Relaxed surfaces of InZnAsTe (Pmn21)

Miller indices refer to the conventional cell with roughly a = 4.3 Å, b = 8.6 Å, c = 6.1 Å. A slab's termination, or an adsorbate's site, needn't be the most stable one. Unless it was free, the lattice is the bulk crystal's, which may come from another functional.

A (010) slab (4 As, 4 In, 4 Te and 4 Zn atoms), relaxed in r2SCAN+rVV10:
16
Lattice="4.2981 0 0 0 6.086 0 0 0 29.4783" pbc="T T F"
Te 0 1.521 7.001
Zn 2.149 2.774 7.758
As 2.149 4.577 9.315
In 0 6.076 9.405
In 2.149 3.024 11.434
As 0 1.518 11.551
Zn 0 0.154 13.542
Te 2.149 4.7 13.737
Te 0 1.657 15.742
Zn 2.149 3.197 15.936
As 2.149 4.561 17.927
In 0 6.067 18.044
In 2.149 3.033 20.073
As 0 1.534 20.164
Zn 0 5.817 21.721
Te 2.149 4.564 22.478
